Relaxed crystal structures

CdC2O4 (P21/c), relaxed in r2SCAN:
{"group": "P2_1/c", "cell": {"a": 5.833, "b": 5.293, "c": 6.36, "beta": 122.82}, "sites": [["Cd", "2a", 0, 0, 0], ["C", "4e", 0.4553, 0.1209, 0.5382], ["O", "4e", 0.2121, 0.1942, 0.3908], ["O", "4e", 0.3741, 0.7284, 0.7624]]}

CsCdAsO4 (Cc), relaxed in r2SCAN:
{"group": "Cc", "cell": {"a": 5.64, "b": 10.091, "c": 9.667, "beta": 90.79}, "sites": [["Cs", "4a", 0.017, 0.0081, 0.245], ["Cd", "4a", 0.0208, 0.3338, 0.0461], ["As", "4a", 0.0174, 0.3321, 0.4422], ["O", "4a", 0.9709, 0.3259, 0.27], ["O", "4a", 0.3118, 0.3345, 0.4794], ["O", "4a", 0.886, 0.4701, 0.5048], ["O", "4a", 0.8961, 0.1955, 0.5149]]}

CdReCO6 (P-1), relaxed in r2SCAN:
{"group": "P-1", "cell": {"a": 5.764, "b": 6.877, "c": 11.722, "alpha": 56.55, "beta": 48.28, "gamma": 67.15}, "sites": [["Cd", "2i", 0.1247, -0.0004, 0.2096], ["Re", "2i", 0.3553, 0.3211, 0.3038], ["C", "2i", 0.1643, 0.0472, 0.9186], ["O", "2i", 0.3373, 0.0703, -0.0593], ["O", "2i", 0.7616, 0.9095, 0.2196], ["O", "2i", 0.2949, 0.2759, 0.1937], ["O", "2i", 0.8127, 0.8961, 0.4915], ["O", "2i", 0.747, 0.3301, 0.2033], ["O", "2i", 0.1837, 0.5858, 0.3108]]}

MgReCO6 (P-1), relaxed in r2SCAN:
{"group": "P-1", "cell": {"a": 5.692, "b": 6.895, "c": 10.126, "alpha": 71.67, "beta": 49.99, "gamma": 87.32}, "sites": [["Mg", "2i", 0.1655, -0.1298, 0.2088], ["Re", "2i", 0.2625, 0.3332, 0.2849], ["C", "2i", 0.1699, 0.0577, 0.9102], ["O", "2i", 0.3668, 0.0425, -0.0684], ["O", "2i", 0.7784, 0.8474, 0.235], ["O", "2i", 0.1201, 0.1492, 0.2554], ["O", "2i", 0.9603, 0.7254, 0.4796], ["O", "2i", 0.6405, 0.3242, 0.1848], ["O", "2i", 0.2463, 0.5822, 0.1818]]}

CdReCO6 (P-1), relaxed in r2SCAN:
{"group": "P-1", "cell": {"a": 5.837, "b": 7.132, "c": 10.911, "alpha": 73.84, "beta": 46.24, "gamma": 86.2}, "sites": [["Cd", "2i", 0.1171, 0.8507, 0.2306], ["Re", "2i", 0.3028, 0.3238, 0.2773], ["C", "2i", 0.1728, 0.0631, 0.9197], ["O", "2i", 0.346, 0.0587, 0.9503], ["O", "2i", 0.7412, 0.8427, 0.2246], ["O", "2i", 0.0875, 0.1288, 0.3083], ["O", "2i", 0.83, 0.6901, 0.52], ["O", "2i", 0.7011, 0.3072, 0.1307], ["O", "2i", 0.2519, 0.5484, 0.1917]]}

Cd2Re2O9 (P1), relaxed in r2SCAN:
{"group": "P1", "cell": {"a": 5.271, "b": 6.963, "c": 9.02, "alpha": 52.13, "beta": 93.65, "gamma": 123.69}, "sites": [["Cd", "1a", 0.913, 0.855, 0.218], ["Cd", "1a", -0.2604, -0.3548, 0.9289], ["Re", "1a", -0.0404, 0.2777, 0.3841], ["Re", "1a", 0.6548, 0.269, 0.793], ["O", "1a", 0.4313, 0.19, 0.0205], ["O", "1a", 0.0477, 0.1904, 0.2618], ["O", "1a", -0.031, 0.6352, 0.7227], ["O", "1a", 0.3385, 0.5271, 0.3728], ["O", "1a", 0.704, -0.017, 0.9494], ["O", "1a", 0.7953, 0.4578, 0.2376], ["O", "1a", 0.6673, 0.9167, 0.6338], ["O", "1a", 0.2464, 0.0774, 0.8026], ["O", "1a", 0.8441, 0.4509, 0.5368]]}

Rb2Cd2W3O12 (R3), relaxed in r2SCAN:
{"group": "R3", "cell": {"a": 5.9, "c": 34.625}, "sites": [["Rb", "3a", "2/3", "1/3", 0.079], ["Rb", "3a", 0, 0, 0.2346], ["Cd", "3a", 0, 0, -0.0106], ["Cd", "3a", "1/3", "2/3", 0.1532], ["W", "3a", "1/3", "2/3", 0.0353], ["W", "3a", "2/3", "1/3", 0.9358], ["W", "3a", 0, 0, 0.1322], ["O", "3a", "1/3", "2/3", 0.0871], ["O", "3a", "2/3", "1/3", 0.8842], ["O", "3a", 0, 0, 0.082], ["O", "9b", 0.3125, 0.3711, 0.0192], ["O", "9b", 0.7235, 0.6469, 0.9501], ["O", "9b", -0.0194, 0.2751, 0.1501]]}

Cs2Cd2W3O12 (P3), relaxed in r2SCAN:
{"group": "P3", "cell": {"a": 5.806, "c": 13.576}, "sites": [["Cs", "1c", "2/3", "1/3", 0.274], ["Cs", "1b", "1/3", "2/3", 0.7484], ["Cd", "1a", 0, 0, 0.005], ["Cd", "1b", "1/3", "2/3", 0.4333], ["W", "1b", "1/3", "2/3", 0.1424], ["W", "1c", "2/3", "1/3", 0.8843], ["W", "1a", 0, 0, 0.5212], ["O", "1b", "1/3", "2/3", 0.2761], ["O", "1c", "2/3", "1/3", 0.7549], ["O", "1a", 0, 0, 0.6485], ["O", "3d", 0.2877, 0.3528, 0.1078], ["O", "3d", 0.6947, 0.6414, 0.9225], ["O", "3d", 0.0044, 0.2929, 0.4756]]}

Cs2Cd2W3O12 (R3), relaxed in r2SCAN:
{"group": "R3", "cell": {"a": 5.97, "c": 46.073}, "sites": [["Cs", "3a", 0, 0, 0.1875], ["Cs", "3a", "2/3", "1/3", 0.9268], ["Cd", "3a", 0, 0, -0.0058], ["Cd", "3a", "2/3", "1/3", 0.1153], ["W", "3a", "2/3", "1/3", 0.0318], ["W", "3a", "1/3", "2/3", 0.9537], ["W", "3a", "1/3", "2/3", 0.1502], ["O", "3a", "2/3", "1/3", 0.0712], ["O", "3a", "1/3", "2/3", 0.9149], ["O", "3a", "1/3", "2/3", 0.1884], ["O", "9b", 0.7364, 0.6395, 0.0189], ["O", "9b", 0.2566, 0.3499, 0.9643], ["O", "9b", 0.5843, 0.9782, 0.1389]]}

CdReCO6 (P-1), relaxed in r2SCAN:
{"group": "P-1", "cell": {"a": 5.873, "b": 7.209, "c": 8.558, "alpha": 73.35, "beta": 68.84, "gamma": 92.84}, "sites": [["Cd", "2i", 0.2821, 0.8485, 0.2258], ["Re", "2i", 0.0867, 0.3243, 0.2783], ["C", "2i", 0.1192, 0.0596, 0.9185], ["O", "2i", 0.3177, 0.0462, 0.9445], ["O", "2i", 0.8961, 0.8429, 0.2213], ["O", "2i", 0.2504, 0.1318, 0.3043], ["O", "2i", 0.1392, 0.69, 0.518], ["O", "2i", 0.9465, 0.3062, 0.1391], ["O", "2i", 0.2879, 0.5472, 0.1893]]}

CdReCO6 (P-1), relaxed in r2SCAN:
{"group": "P-1", "cell": {"a": 5.691, "b": 5.806, "c": 10.066, "alpha": 89.15, "beta": 93.25, "gamma": 61.71}, "sites": [["Cd", "2i", 0.2865, 0.2991, 0.1224], ["Re", "2i", 0.6432, 0.6536, 0.3135], ["C", "2i", 0.1324, 0.8718, 0.9938], ["O", "2i", 0.3422, 0.8906, 1.0024], ["O", "2i", 0.8868, 0.3327, 0.0234], ["O", "2i", 0.4013, -0.0205, 0.2807], ["O", "2i", 0.5329, 0.4449, 0.2464], ["O", "2i", 0.9379, 0.5971, 0.245], ["O", "2i", 0.7022, 0.5941, 0.481]]}

CdReCO6 (P-1), relaxed in r2SCAN:
{"group": "P-1", "cell": {"a": 5.9, "b": 7.009, "c": 7.19, "alpha": 102.79, "beta": 82.73, "gamma": 73.67}, "sites": [["Cd", "2i", 0.295, 0.2249, 0.222], ["Re", "2i", 0.4141, 0.3287, 0.7214], ["C", "2i", 0.1108, 0.9213, 0.9227], ["O", "2i", 0.3111, 0.9456, 0.9407], ["O", "2i", 0.9221, 0.2149, 0.2054], ["O", "2i", 0.2613, 0.3902, 0.9588], ["O", "2i", 0.6151, 0.0824, 0.6653], ["O", "2i", 0.5775, 0.4937, 0.6951], ["O", "2i", 0.2129, 0.3332, 0.5646]]}
